Relaxed point defects in Ca2TiSnO6 (P21/c)

Each is one defect in a periodic cell, named by the atoms that it adds and removes. Nearby atoms may have rearranged, and its site needn't be the most stable one. Unless it was free, the lattice is the bulk crystal's, which may come from another functional.

One interstitial Ti atom (Ca16O48Sn8Ti9, charge +4), loosely relaxed in r2SCAN:
81
Lattice="0 10.8603 0 7.7775 5.4301 -5.5373 -7.7937 5.4301 -5.5872" pbc="T T T"
Ti -0.022 18.92 -11.102
O -0.3 12 -9.98
O -0.315 17.438 -9.929
O 0.311 14.724 -9.534
O 0.273 9.282 -9.405
Ca -1.913 13.57 -8.71
Ca -1.87 19.009 -8.637
Ti -0.035 10.916 -8.486
O 1.871 16.742 -8.46
O 1.848 11.272 -8.408
Ti 0.012 16.249 -8.402
Sn -3.843 16.31 -8.36
O -1.926 10.47 -8.317
Sn 3.873 10.839 -8.315
Ca 1.915 8.177 -8.174
O -1.857 15.818 -8.221
Ca 1.883 13.592 -8.108
O -3.645 12.616 -7.375
O 4.383 17.911 -7.276
O -3.412 7.12 -7.243
O -0.321 12.512 -7.25
O 4.214 12.487 -7.219
O -0.359 17.872 -7.213
O 3.425 9.735 -6.698
O -4.254 9.847 -6.709
O 0.311 15.166 -6.738
O 3.605 15.241 -6.664
O -4.272 15.299 -6.658
O 0.063 9.804 -6.323
Ca -2.111 11.436 -6.295
O 1.889 7.615 -5.788
O -5.911 7.681 -5.75
Ca 5.946 10.914 -5.792
Ca -1.938 16.283 -5.838
Ca 5.859 16.325 -5.794
Ti 0.085 7.864 -5.694
O -5.909 13.139 -5.659
O 1.864 13.152 -5.71
Ti 0.024 13.63 -5.684
Sn 3.915 8.14 -5.597
Ti -7.755 8.222 -5.579
Sn -3.9 8.172 -5.578
Sn -3.94 13.623 -5.582
Sn 3.909 13.566 -5.561
O -1.9 13.936 -5.5
O 5.923 8.622 -5.428
O 5.925 14.026 -5.425
Ca 1.932 5.288 -5.342
Ca -5.865 10.816 -5.326
Ca 2.001 10.855 -5.315
Ca -5.811 5.402 -5.218
O -1.903 8.674 -5.219
Ti -0.886 10.095 -4.573
O -3.533 6.488 -4.469
O 4.264 6.487 -4.513
O -3.495 11.892 -4.542
O -0.357 11.869 -4.467
O 4.28 11.891 -4.488
O -0.343 6.551 -4.423
O 0.26 14.686 -3.958
O -4.374 9.224 -3.924
O 3.477 9.225 -3.901
O -4.246 14.627 -3.886
O 3.472 14.622 -3.91
O 0.445 9.261 -3.771
Ca -1.857 13.536 -3.113
O 1.85 5.863 -2.992
Sn 3.838 5.431 -2.859
Ca -1.903 7.839 -2.944
O 1.943 11.432 -2.877
Ti 0.013 5.345 -2.811
O -1.767 10.287 -2.825
Sn -3.878 10.847 -2.832
O -1.877 5.022 -2.635
Ca 1.914 2.864 -2.503
Ca 1.967 8.119 -2.469
Ti 0.245 10.973 -2.385
O -0.343 1.627 -1.605
O -0.256 7.009 -1.554
O 0.347 4.29 -1.188
O 0.385 9.811 -1.026

One interstitial Sn atom (Ca16O48Sn9Ti8, charge +4), loosely relaxed in r2SCAN:
81
Lattice="0 10.8603 0 7.7775 5.4301 -5.5373 -7.7937 5.4301 -5.5872" pbc="T T T"
Ti 0.006 13.571 -11.058
Ti -0.021 18.954 -11.076
O -0.241 12.063 -10.008
O -0.332 17.439 -9.91
O 0.307 20.166 -9.581
O 0.32 14.744 -9.524
Ca -1.832 13.553 -8.706
O 1.917 11.314 -8.588
Ca -1.907 19.022 -8.582
O -1.906 10.544 -8.485
O 1.843 16.756 -8.535
Ti 0.113 10.82 -8.375
Sn -3.879 16.265 -8.36
Ti -0.058 16.293 -8.39
Sn 3.869 10.818 -8.33
O -1.877 15.783 -8.228
Ca 1.859 8.226 -8.094
Ca 1.89 13.585 -8.082
Sn 3.736 16.342 -8.09
O -3.609 12.597 -7.394
O 4.124 7.255 -7.316
O -0.196 12.517 -7.312
O -3.466 17.934 -7.26
O 4.144 12.488 -7.21
O -0.372 17.844 -7.163
O 0.295 9.762 -6.852
O -4.335 9.845 -6.705
O 0.301 15.151 -6.708
O 3.415 9.832 -6.634
O 3.247 15.124 -6.617
O -4.234 15.287 -6.625
Ca -1.904 11.487 -6.465
Ca 5.9 10.902 -5.755
Ca -1.93 16.243 -5.834
O -5.868 7.755 -5.669
O 1.796 7.768 -5.659
O -1.914 8.887 -5.72
O -5.881 13.07 -5.697
Ti -0.02 7.993 -5.608
Sn -3.889 8.149 -5.622
O 1.811 13.018 -5.609
Sn -3.93 13.566 -5.601
Ti 0.047 13.674 -5.629
Sn 3.871 8.195 -5.546
Sn 3.836 13.512 -5.512
O -1.895 13.863 -5.529
O 5.898 13.946 -5.456
Ca 5.98 16.249 -5.505
O 5.891 8.609 -5.405
Ca -5.971 10.811 -5.368
Ca -5.857 5.413 -5.325
Ca 1.792 5.422 -5.277
Ca 1.764 10.728 -5.275
O 4.125 6.432 -4.602
O -3.428 6.529 -4.46
O -3.334 11.732 -4.465
O -0.397 6.584 -4.448
O -0.522 11.744 -4.38
O 4.321 11.888 -4.426
Sn -1.853 10.199 -4.227
O 0.24 14.662 -3.961
O -0.025 9.23 -3.858
O 3.376 9.207 -3.86
O -4.211 14.564 -3.885
O -3.784 9.215 -3.816
O 3.506 14.573 -3.844
Ca -1.873 13.538 -3.054
O 1.823 5.866 -2.984
Sn 3.814 5.434 -2.862
O 1.892 11.349 -2.897
Ca -1.876 7.692 -2.838
Ti 0.013 5.325 -2.709
O -1.895 5.037 -2.622
Ca 1.884 2.811 -2.492
Ca 1.783 8.141 -2.526
Ti 0.164 10.944 -2.494
O -1.977 10.431 -2.272
O -0.257 1.625 -1.608
O -0.227 6.926 -1.536
O 0.327 4.268 -1.213
O 0.396 9.724 -1.136

One interstitial Sn atom (Ca16O48Sn9Ti8, charge +2), loosely relaxed in r2SCAN:
81
Lattice="0 10.8603 0 7.7775 5.4301 -5.5373 -7.7937 5.4301 -5.5872" pbc="T T T"
Ti -0.026 19.072 -11.012
O -0.281 11.979 -10.03
O -0.3 17.528 -9.913
O 0.294 14.718 -9.621
O 0.288 9.346 -9.481
Ca -1.962 13.111 -9.125
O -1.878 15.847 -8.607
Ca -1.9 19.082 -8.564
O 1.861 11.436 -8.465
O 1.814 16.764 -8.425
Sn 3.865 10.946 -8.26
Ti 0.024 10.96 -8.288
Sn -3.858 16.331 -8.332
Sn 3.854 16.303 -8.323
Ti -0.017 16.433 -8.266
O -1.912 10.532 -8.221
Ca 1.809 8.246 -8.06
Ca 1.749 13.724 -8.022
O 4.16 18.06 -7.378
O -3.453 12.62 -7.255
O -3.422 7.112 -7.165
O -0.41 12.542 -7.225
O 4.321 12.586 -7.18
O -0.39 7.045 -7.149
Ca -1.884 14.409 -7.007
O 0.246 15.143 -6.768
O -4.418 9.839 -6.699
O 0.309 9.813 -6.71
O -4.195 15.161 -6.665
O 3.443 9.865 -6.627
O 3.47 15.321 -6.596
Ca 5.942 16.346 -5.868
Ca -1.853 11.069 -5.783
O -5.864 7.66 -5.741
O 1.826 7.704 -5.743
O 1.901 13.144 -5.699
O -5.943 13.167 -5.696
Ti -7.675 8.184 -5.56
Sn 3.817 8.163 -5.625
O 5.888 8.521 -5.634
Ca 5.903 10.899 -5.613
Sn -1.857 5.886 -5.511
Sn -3.921 8.285 -5.538
Ti 0.042 8.348 -5.479
Sn 3.901 13.651 -5.527
O -1.893 8.684 -5.391
Sn -3.985 13.525 -5.374
O 5.897 14.106 -5.371
Ca -5.923 5.37 -5.319
Ca 1.785 5.427 -5.29
Ca -5.987 10.866 -5.28
Ti 0.131 13.525 -5.292
Ca 1.944 10.858 -5.2
O -1.928 13.642 -5.013
O -3.781 11.702 -4.604
O 4.23 6.458 -4.548
O -3.444 6.647 -4.378
O -0.102 11.913 -4.399
O 4.197 11.968 -4.443
O -0.349 6.696 -4.317
O -4.428 3.914 -3.875
O 0.368 3.866 -3.928
O 3.543 9.189 -3.882
O 0.387 9.302 -3.938
O 3.509 3.786 -3.806
O -4.364 9.179 -3.803
O 1.87 6.007 -2.931
Ca -1.847 8.183 -2.93
O 1.947 11.296 -2.809
Ca -1.757 2.827 -2.716
Sn 3.849 5.486 -2.75
O -1.883 10.489 -2.68
Ti 0.052 10.902 -2.691
O -1.886 5.09 -2.63
Ti 0.008 5.556 -2.632
Ca 1.918 2.787 -2.47
Ca 1.935 8.292 -2.434
O -0.215 12.409 -1.63
O -0.307 7.008 -1.527
O 0.331 4.279 -1.224
O 0.295 9.722 -1.175

One interstitial Sn atom (Ca16O48Sn9Ti8, charge +3, atomic moments summing to 0.8 μB), loosely relaxed in r2SCAN:
81
Lattice="0 10.8603 0 7.7775 5.4301 -5.5373 -7.7937 5.4301 -5.5872" pbc="T T T"
Ti -0.016 19.084 -11.036
O -0.273 11.988 -10.026
O -0.281 17.522 -9.916
O 0.301 14.73 -9.595
O 0.273 9.345 -9.488
Ca -1.98 13.08 -9.123
O -1.884 15.861 -8.591
Ca -1.9 19.105 -8.61
O 1.866 11.432 -8.465
Sn -3.872 16.311 -8.361
O 1.813 16.75 -8.415
Sn 3.878 10.93 -8.266
Ti 0.026 10.975 -8.302
Sn 3.862 16.303 -8.307
Ti -0.012 16.39 -8.333
O -1.912 10.547 -8.237
Ca 1.805 8.242 -8.074
Ca 1.752 13.719 -7.987
O 4.152 18.062 -7.37
O -0.41 12.537 -7.22
O -3.461 12.612 -7.239
O 4.273 12.599 -7.212
O -0.449 7.018 -7.137
O -3.33 7.057 -7.114
Ca -1.886 14.389 -7.021
O -4.398 9.834 -6.69
O 0.291 9.806 -6.702
O 0.184 15.176 -6.723
O 3.436 9.869 -6.616
O -4.097 15.214 -6.624
O 3.46 15.323 -6.583
Ca 5.941 16.33 -5.851
Ca -1.861 11.033 -5.8
Sn -1.848 6.145 -5.722
O -5.865 7.652 -5.748
O 1.819 7.704 -5.747
O -5.926 13.188 -5.696
O 1.88 13.177 -5.67
Ti -7.686 8.187 -5.556
Sn 3.816 8.166 -5.625
O 5.895 8.521 -5.618
Ca 5.907 10.903 -5.629
Sn -3.959 8.294 -5.508
Ti 0.082 8.376 -5.471
Sn 3.892 13.646 -5.532
O -1.902 8.598 -5.388
Sn -3.97 13.533 -5.361
O 5.901 14.075 -5.411
Ca -5.904 5.362 -5.314
Ca 1.762 5.431 -5.301
Ca -5.971 10.89 -5.297
Ti 0.103 13.548 -5.263
Ca 1.932 10.893 -5.221
O -1.928 13.751 -5.001
O 4.216 6.45 -4.554
O -3.752 11.708 -4.588
O 4.196 11.957 -4.456
O -3.424 6.578 -4.443
O -0.374 6.628 -4.378
O -0.141 11.919 -4.393
O -4.439 3.902 -3.86
O 0.361 3.861 -3.889
O 3.544 9.159 -3.862
O 0.382 9.293 -3.925
O 3.569 3.74 -3.77
O -4.345 9.161 -3.769
O 1.867 5.985 -2.946
Ca -1.845 8.171 -2.913
Sn 3.843 5.478 -2.756
O 1.951 11.311 -2.814
Ca -1.774 2.823 -2.706
O -1.876 10.48 -2.658
Ti 0.043 10.916 -2.682
O -1.884 5.087 -2.569
Ti -0.005 5.527 -2.638
Ca 1.901 2.798 -2.474
Ca 1.924 8.258 -2.431
O -0.272 7.018 -1.553
O -0.215 12.418 -1.619
O 0.339 4.288 -1.202
O 0.311 9.731 -1.172

O in place of one Ca atom (Ca15O49Sn8Ti8, charge +2), loosely relaxed in r2SCAN:
80
Lattice="0 10.8603 0 7.7775 5.4301 -5.5373 -7.7937 5.4301 -5.5872" pbc="T T T"
Ti 0.012 13.598 -11.04
O -0.368 12.013 -9.926
O -0.433 17.524 -9.879
O 0.347 20.122 -9.574
O 0.195 14.707 -9.473
Ca -1.853 13.593 -8.611
O 1.864 11.35 -8.494
Ti 0.027 16.365 -8.466
Ca -1.939 18.93 -8.51
O 1.856 16.761 -8.396
Ti -0.015 10.934 -8.326
Sn -3.915 16.284 -8.327
O -1.937 10.362 -8.151
Ca 1.828 13.678 -8.078
O -1.933 15.868 -8.106
Ca 1.829 8.228 -8.039
O 4.258 7.103 -7.258
O -3.675 7.168 -7.253
O -0.329 12.419 -7.158
O -3.413 12.511 -7.243
O 4.366 12.49 -7.196
O -0.307 7.008 -7.125
O 0.293 9.726 -6.758
O 3.436 9.811 -6.686
O -4.505 15.05 -6.718
O 0.32 15.124 -6.731
O -4.55 9.96 -6.563
O 3.475 15.246 -6.629
O -5.748 11.845 -5.901
Ca 5.888 16.462 -5.866
O -5.701 10.61 -5.787
Ca -1.76 10.937 -5.805
Ca 5.934 10.929 -5.814
Ca -1.723 16.39 -5.821
O 1.856 7.749 -5.654
O 1.878 13.076 -5.706
O -5.92 7.685 -5.642
Ti -0.024 8.193 -5.603
Sn 3.893 8.185 -5.581
Sn -3.725 13.586 -5.573
Ti 0.055 13.679 -5.565
Sn -3.938 8.084 -5.472
O -1.965 8.63 -5.499
O 5.908 8.626 -5.454
Sn 3.841 13.576 -5.533
Ti 7.552 13.683 -5.501
Ca 1.855 5.449 -5.379
O -1.827 14.125 -5.369
O 5.829 14.16 -5.361
Ca -5.983 5.354 -5.326
Ca 1.861 10.798 -5.294
O -3.491 6.356 -4.536
O 4.301 6.52 -4.507
O -3.357 11.953 -4.456
O 4.307 11.937 -4.428
O -0.336 6.649 -4.316
O -0.293 12.056 -4.324
O 0.37 3.923 -3.981
O 0.233 9.349 -4.007
O -4.404 14.588 -3.957
O 3.513 9.209 -3.88
O 3.478 3.766 -3.784
O -4.148 9.072 -3.755
O 1.908 5.965 -2.982
Ca -1.854 8.147 -3.034
Ca -1.81 13.508 -2.987
O 1.875 11.261 -2.905
Sn -3.896 5.42 -2.802
Ti 0.021 5.487 -2.822
Sn 3.91 5.508 -2.847
Sn -3.928 10.862 -2.836
Ti -0.032 10.913 -2.827
O -1.857 4.955 -2.646
Ca 1.791 8.274 -2.634
O -1.886 10.435 -2.613
Ca 1.818 2.704 -2.517
O -0.266 1.551 -1.558
O -0.254 6.991 -1.522
O 0.336 4.247 -1.243
O 0.349 9.592 -1.169

O in place of one Ca atom (Ca15O49Sn8Ti8, charge -2), loosely relaxed in r2SCAN:
80
Lattice="0 10.8603 0 7.7775 5.4301 -5.5373 -7.7937 5.4301 -5.5872" pbc="T T T"
Ti -0.009 13.673 -11.118
Ti 0.02 18.941 -11.09
O -0.372 11.951 -9.989
O -0.472 17.514 -9.868
O 0.264 9.322 -9.541
O 0.014 14.521 -9.494
O 1.657 16.026 -9.159
Ca -1.951 13.502 -8.682
Ca -1.914 18.99 -8.614
O 1.865 11.344 -8.51
Ti -0.064 10.932 -8.417
Ti -0.062 16.325 -8.385
O -1.922 10.42 -8.217
Ca 1.788 13.711 -8.162
O -1.919 15.793 -8.205
Ca 1.791 8.449 -8.061
O 1.999 17.059 -8.136
O -3.528 7.094 -7.265
O -3.54 12.535 -7.272
O -0.412 6.99 -7.157
O -0.362 12.447 -7.212
O 4.402 12.453 -7.199
O 4.431 17.885 -7.214
O 0.312 15.161 -6.781
O 0.276 9.729 -6.747
O -4.272 9.782 -6.688
O 3.401 9.787 -6.696
O -4.325 15.208 -6.686
O 3.46 15.242 -6.679
Ca -1.823 10.906 -5.867
O 1.87 7.655 -5.772
Ca 5.931 10.938 -5.837
O 1.883 13.094 -5.809
Ca -1.862 16.346 -5.849
Ca 5.916 16.357 -5.842
O -5.926 7.67 -5.671
O -5.942 13.191 -5.672
Ti -0.025 8.146 -5.572
Sn 3.869 8.123 -5.597
Sn -3.925 8.179 -5.557
Sn -3.919 13.525 -5.554
Ti -0.01 13.58 -5.584
Sn 3.887 13.576 -5.583
O 5.845 8.627 -5.491
O -1.883 8.618 -5.444
O -1.892 14.053 -5.44
O 5.878 14.079 -5.416
Ca -5.946 5.353 -5.342
Ca 1.829 5.374 -5.345
Ca 1.816 10.815 -5.302
O -3.506 6.44 -4.544
O 4.291 6.474 -4.456
O 4.279 11.892 -4.484
O -0.335 6.578 -4.395
O -3.322 11.945 -4.433
O -0.282 12.014 -4.436
O 0.355 9.27 -3.988
O 0.34 14.715 -4.008
O 3.473 9.167 -3.879
O -4.31 14.625 -3.895
O 3.454 14.609 -3.877
O -4.021 9.015 -3.724
Ca -1.841 8.073 -3.071
Ca -1.801 13.509 -3.051
O 1.863 5.911 -2.998
O 1.902 11.349 -2.951
Sn -3.89 5.447 -2.822
Ti 0.016 5.421 -2.767
Sn 3.842 5.426 -2.758
Sn -3.815 10.833 -2.844
Sn 3.884 10.851 -2.782
O -1.888 4.952 -2.689
O -1.825 10.358 -2.654
Ti 0.026 10.849 -2.741
Ca 1.865 2.786 -2.463
Ca 1.859 8.187 -2.481
O -0.312 6.966 -1.591
O -0.28 12.377 -1.636
O 0.252 4.207 -1.272
O 0.34 9.697 -1.22

O in place of one Ca atom (Ca15O49Sn8Ti8, charge -4), loosely relaxed in r2SCAN:
80
Lattice="0 10.8603 0 7.7775 5.4301 -5.5373 -7.7937 5.4301 -5.5872" pbc="T T T"
O -0.41 11.903 -10
O -0.343 17.492 -9.885
O -0.06 14.496 -9.467
O 0.29 20.135 -9.542
O 1.897 15.708 -9.446
Ca -1.971 13.62 -8.64
Ca -1.905 18.869 -8.65
O 1.865 11.287 -8.543
Ti 0.363 16.28 -8.534
Ti -0.112 10.95 -8.441
Sn -3.894 16.314 -8.35
Sn 3.625 16.291 -8.447
Ca 1.761 13.612 -8.294
O -1.924 10.323 -8.217
O -1.924 15.882 -8.197
Ca 1.8 8.469 -7.99
O 1.851 17.169 -7.69
O -0.381 12.418 -7.254
O -3.491 12.489 -7.266
O -3.565 7.144 -7.246
O 4.457 12.401 -7.196
O 4.358 17.903 -7.216
O -0.421 7.102 -7.089
O 0.341 15.11 -6.814
O -4.278 9.781 -6.667
O 0.268 9.766 -6.697
O 3.386 9.806 -6.688
O -4.36 15.182 -6.709
O 3.542 15.271 -6.633
Ca -1.847 10.936 -5.863
O 1.899 13.038 -5.875
Ca -1.8 16.349 -5.943
Ca 5.816 16.359 -5.91
Ca 5.976 10.949 -5.819
O -5.926 13.191 -5.755
O -5.936 7.668 -5.602
Sn 3.86 8.141 -5.586
Ti -0.073 8.188 -5.627
Sn -3.919 13.526 -5.578
Ti 0.031 13.617 -5.592
Sn 3.881 13.563 -5.611
O 1.834 7.816 -5.527
Sn -3.928 8.188 -5.503
O 5.824 8.639 -5.482
Ti -7.722 13.546 -5.538
O -1.885 14.051 -5.474
Ca -5.95 5.36 -5.36
Ca 1.832 5.478 -5.447
O -1.901 8.669 -5.376
O 5.898 14.039 -5.445
Ca 1.806 10.789 -5.249
O -3.545 6.344 -4.618
O 4.307 11.916 -4.481
O -0.275 12.025 -4.452
O 4.27 6.477 -4.447
O -0.379 6.563 -4.358
O -3.359 11.958 -4.43
O 0.373 14.7 -4.049
O 3.509 9.196 -3.861
O 0.288 9.326 -3.899
O -4.3 14.573 -3.881
O 3.466 14.573 -3.877
O -3.903 8.883 -3.616
Ca -1.858 13.419 -3.079
O 1.868 5.889 -3.005
Ca -1.793 8.204 -2.99
O 1.91 11.383 -2.933
Sn -3.862 5.423 -2.846
Sn 3.851 5.391 -2.763
Ti -0.008 5.473 -2.819
Ti -0.042 10.859 -2.761
O -1.878 4.872 -2.671
O -1.884 10.507 -2.687
Ca 1.845 8.199 -2.545
Ca 1.875 2.806 -2.425
O -0.304 6.945 -1.615
O -0.285 12.425 -1.607
O 0.257 4.214 -1.242
O 0.293 9.708 -1.21
Ti -0.011 2.841 -0.027

O in place of one Ca atom (Ca15O49Sn8Ti8, charge +1, atomic moments summing to 0.9 μB), loosely relaxed in r2SCAN:
80
Lattice="0 10.8603 0 7.7775 5.4301 -5.5373 -7.7937 5.4301 -5.5872" pbc="T T T"
O -0.367 11.996 -9.919
O -0.442 17.502 -9.894
O 0.331 20.107 -9.583
O 0.2 14.703 -9.474
Ca -1.834 13.591 -8.629
O 1.856 11.332 -8.5
Ti 0.031 16.362 -8.469
Ca -1.933 18.933 -8.52
Ti -0.037 10.945 -8.362
O 1.857 16.774 -8.401
Sn -3.919 16.281 -8.32
O -1.945 10.357 -8.159
Ca 1.82 13.661 -8.082
O -1.936 15.862 -8.111
Ca 1.808 8.237 -8.036
O -3.67 7.184 -7.263
O -3.387 12.529 -7.258
O 4.287 7.102 -7.246
O -0.329 12.41 -7.165
O 4.341 12.484 -7.196
O -0.318 6.999 -7.135
O 0.281 9.711 -6.753
O 3.438 9.812 -6.69
O -4.493 15.057 -6.708
O 0.321 15.114 -6.737
O 3.455 15.257 -6.619
O -4.415 10.037 -6.499
O -5.642 12.014 -5.862
Ca 5.888 16.475 -5.855
Ca -1.761 10.921 -5.819
Ca 5.898 10.928 -5.83
Ca -1.737 16.395 -5.812
O -5.927 7.7 -5.672
O 1.859 7.731 -5.668
O -5.541 10.754 -5.685
O 1.875 13.061 -5.71
Ti -0.023 8.181 -5.593
Sn 3.88 8.177 -5.577
Ti -7.763 8.264 -5.575
Sn -3.723 13.572 -5.57
Ti 0.052 13.677 -5.559
Sn -3.949 8.108 -5.479
O -1.959 8.615 -5.489
Sn 3.834 13.583 -5.536
Ti 7.542 13.658 -5.508
O 5.891 8.625 -5.439
O -1.825 14.13 -5.372
O 5.823 14.161 -5.372
Ca -5.997 5.375 -5.343
Ca 1.83 5.444 -5.343
Ca 1.838 10.784 -5.295
O -3.514 6.374 -4.553
O 4.295 6.518 -4.497
O 4.302 11.942 -4.422
O -3.29 11.972 -4.413
O -0.322 6.628 -4.335
O -0.295 12.033 -4.325
O 0.246 9.324 -3.999
O -4.425 14.581 -3.966
O 0.373 14.759 -3.999
O 3.488 9.216 -3.887
O 3.473 3.765 -3.782
O -4.145 9.063 -3.734
Ca -1.867 8.11 -3.051
O 1.898 5.949 -2.964
Ca -1.794 13.519 -2.984
O 1.877 11.26 -2.901
Sn -3.907 5.42 -2.828
Ti 0.016 5.464 -2.766
Sn 3.899 5.51 -2.833
Sn -3.92 10.864 -2.826
Ti -0.04 10.903 -2.822
O -1.89 4.97 -2.682
Ca 1.795 8.255 -2.624
O -1.881 10.391 -2.597
Ca 1.816 2.699 -2.524
O -0.277 12.361 -1.561
O -0.305 6.972 -1.534
O 0.249 4.18 -1.293
O 0.368 9.558 -1.164

O in place of one Ca atom (Ca15O49Sn8Ti8, charge -1, atomic moments summing to 0.9 μB), loosely relaxed in r2SCAN:
80
Lattice="0 10.8603 0 7.7775 5.4301 -5.5373 -7.7937 5.4301 -5.5872" pbc="T T T"
Ti -0.006 18.945 -11.063
O -0.347 11.959 -9.951
O -0.585 17.527 -9.895
O 1.557 16.316 -9.64
O 0.142 14.571 -9.451
O 0.268 20.154 -9.52
Ca -1.905 13.472 -8.646
Ca -1.921 19.01 -8.593
O 1.874 11.307 -8.479
O 2.008 16.866 -8.458
Ti -0.053 10.927 -8.409
Ti -0.164 16.305 -8.404
Sn -3.939 10.856 -8.326
O -1.907 10.428 -8.2
O -1.942 15.773 -8.21
Ca 1.811 13.634 -8.104
Ca 1.806 8.362 -8.046
O -3.542 12.549 -7.28
O -3.495 7.07 -7.243
O -0.336 12.418 -7.187
O 4.345 12.482 -7.217
O -0.352 17.81 -7.216
O 4.366 17.914 -7.24
O 0.332 15.173 -6.824
O 0.297 9.686 -6.725
O -4.262 9.777 -6.686
O 3.427 9.779 -6.67
O -4.335 15.211 -6.675
O 3.466 15.279 -6.673
Ca -1.823 10.886 -5.856
O 1.881 7.59 -5.793
Ca 5.887 10.926 -5.846
O 1.887 13.13 -5.774
Ca -1.873 16.375 -5.838
Ca 5.931 16.373 -5.812
O -5.927 7.65 -5.688
Sn 3.866 8.115 -5.566
Sn -3.934 8.181 -5.555
Ti -7.766 8.258 -5.605
O -5.952 13.171 -5.646
Sn -3.917 13.522 -5.556
Ti -0.016 13.582 -5.554
Sn 3.892 13.597 -5.576
Ti 0.016 8.185 -5.538
O -1.89 14.078 -5.458
O -1.873 8.576 -5.43
O 5.866 8.613 -5.42
O 5.872 14.111 -5.429
Ca -5.936 5.347 -5.313
Ca 1.817 5.329 -5.301
Ca 1.833 10.848 -5.306
O -3.519 6.456 -4.514
O 4.247 11.894 -4.484
O 4.306 6.475 -4.437
O -0.333 6.556 -4.377
O -3.288 11.953 -4.434
O -0.288 12.015 -4.431
O 0.382 9.257 -3.991
O 0.324 14.71 -3.998
O 3.446 9.177 -3.871
O -4.305 14.607 -3.882
O 3.47 14.621 -3.869
O -4.133 9.065 -3.748
Ca -1.852 8.049 -3.064
Ca -1.806 13.523 -3.065
O 1.865 5.898 -2.98
O 1.89 11.382 -2.94
Sn -3.892 5.43 -2.808
Ti 0.005 5.472 -2.775
Sn -3.738 10.818 -2.845
Sn 3.856 10.858 -2.775
O -1.895 4.952 -2.667
Ti 0.05 10.866 -2.705
O -1.793 10.326 -2.642
Ca 1.869 2.832 -2.465
Ca 1.865 8.178 -2.447
O -0.322 6.973 -1.597
O -0.307 12.393 -1.611
O 0.251 4.213 -1.236
O 0.361 9.711 -1.209

O in place of one Ca atom (Ca15O49Sn8Ti8, charge -3, atomic moments summing to 0.9 μB), loosely relaxed in r2SCAN:
80
Lattice="0 10.8603 0 7.7775 5.4301 -5.5373 -7.7937 5.4301 -5.5872" pbc="T T T"
Ti 0.049 18.983 -11.074
O -0.4 11.928 -9.988
O -0.389 17.502 -9.875
O 0.287 20.148 -9.551
O -0.015 14.541 -9.486
O 1.827 15.851 -9.315
Ca -1.947 13.589 -8.657
Ca -1.919 18.91 -8.643
O 1.867 11.293 -8.531
Ti 0.175 16.31 -8.463
Ti -0.1 10.956 -8.44
Sn -3.892 16.299 -8.361
Sn 3.75 16.28 -8.417
O -1.92 10.348 -8.219
Ca 1.757 13.634 -8.232
O -1.903 15.863 -8.196
Ca 1.814 8.481 -8.024
O 1.84 17.139 -7.775
O -3.562 7.126 -7.26
O -3.493 12.5 -7.271
O -0.367 12.418 -7.248
O 4.441 12.423 -7.205
O 4.365 17.898 -7.22
O -0.424 7.044 -7.111
O 0.316 15.113 -6.794
O 0.271 9.735 -6.709
O -4.277 9.783 -6.675
O 3.393 9.8 -6.689
O -4.333 15.192 -6.701
O 3.515 15.259 -6.645
Ca -1.842 10.927 -5.867
O 1.9 13.051 -5.856
Ca -1.83 16.333 -5.905
Ca 5.852 16.358 -5.887
Ca 5.97 10.945 -5.827
O -5.928 13.192 -5.736
O -5.93 7.683 -5.616
O 1.846 7.755 -5.614
Sn 3.864 8.135 -5.586
Ti -0.062 8.172 -5.633
Sn -3.917 13.522 -5.575
Ti 0.022 13.609 -5.569
Sn 3.888 13.561 -5.603
Sn -3.92 8.182 -5.528
O 5.832 8.632 -5.482
O -1.884 14.034 -5.459
Ca -5.94 5.372 -5.363
Ca 1.829 5.434 -5.415
O -1.894 8.644 -5.402
O 5.893 14.05 -5.441
Ca 1.806 10.795 -5.264
O -3.542 6.373 -4.597
O 4.279 6.473 -4.453
O 4.303 11.904 -4.483
O -0.369 6.555 -4.369
O -3.36 11.948 -4.434
O -0.276 12.01 -4.445
O 0.369 14.691 -4.038
O 3.499 9.184 -3.866
O 0.301 9.303 -3.923
O -4.285 14.587 -3.887
O 3.471 14.581 -3.879
O -3.952 8.933 -3.662
Ca -1.844 13.444 -3.069
O 1.869 5.894 -3.011
Ca -1.81 8.176 -3.021
O 1.907 11.365 -2.932
Sn -3.866 5.431 -2.838
Sn 3.851 5.403 -2.764
Ti -0.006 5.482 -2.813
Ti -0.02 10.848 -2.766
O -1.88 4.892 -2.677
O -1.878 10.471 -2.674
Ca 1.846 8.199 -2.526
Ca 1.877 2.801 -2.442
O -0.305 6.951 -1.619
O -0.282 12.413 -1.608
O 0.257 4.21 -1.252
O 0.305 9.704 -1.212
Ti -0.006 2.838 -0.043
